Relaxed crystal structures

Cs2CrF5 (P4/mmm), relaxed in r2SCAN+U:
{"group": "P4/mmm", "cell": {"a": 6.609, "c": 3.951}, "sites": [["Cr", "1a", 0, 0, 0], ["Cs", "2e", 0, 0.5, 0.5], ["F", "1b", 0, 0, 0.5], ["F", "4j", 0.2034, 0.2034, 0]]}

CsCrF5 (Immm), relaxed in r2SCAN+U:
{"group": "Immm", "cell": {"a": 3.894, "b": 6.893, "c": 8.661}, "sites": [["Cs", "2a", 0, 0, 0], ["Cr", "2c", 0.5, 0.5, 0], ["F", "2d", 0.5, 0, 0.5], ["F", "8l", 0, 0.1851, 0.3557]]}

KCrF5 (Immm), relaxed in r2SCAN+U:
{"group": "Immm", "cell": {"a": 3.866, "b": 5.914, "c": 9.004}, "sites": [["K", "2a", 0, 0, 0], ["Cr", "2c", 0.5, 0.5, 0], ["F", "2d", 0.5, 0, 0.5], ["F", "8l", 0, 0.2184, 0.363]]}

CsCrF4 (C2/c), relaxed in r2SCAN+U:
{"group": "C2/c", "cell": {"a": 8.896, "b": 12.804, "c": 5.104, "beta": 127.45}, "sites": [["Cr", "4e", 0, 0.0625, 0.25], ["Cs", "4e", 0, 0.3254, 0.75], ["F", "8f", 0.1478, 0.0487, 0.0871], ["F", "8f", 0.158, 0.1615, 0.5623]]}

CsCrF4 (P-1), relaxed in r2SCAN+U:
{"group": "P-1", "cell": {"a": 6.655, "b": 7.386, "c": 5.044, "alpha": 71.29, "beta": 92, "gamma": 67.89}, "sites": [["Cr", "2i", 0.902, 0.1172, 0.1899], ["Cs", "2i", 0.6808, 0.6456, 0.5842], ["F", "2i", 0.8733, 0.3688, 0.2191], ["F", "2i", 0.6221, 0.2364, 0.9792], ["F", "2i", 0.041, 0.154, 0.8571], ["F", "2i", 0.8079, 0.0246, 0.55]]}

CsCrF4 (Cmcm), relaxed in r2SCAN+U:
{"group": "Cmcm", "cell": {"a": 5.483, "b": 13.825, "c": 6.025}, "sites": [["Cs", "4c", 0, 0.3132, 0.25], ["Cr", "4a", 0, 0, 0], ["F", "8f", 0, 0.1352, 0.5121], ["F", "8g", 0.2274, 0.0043, 0.25]]}
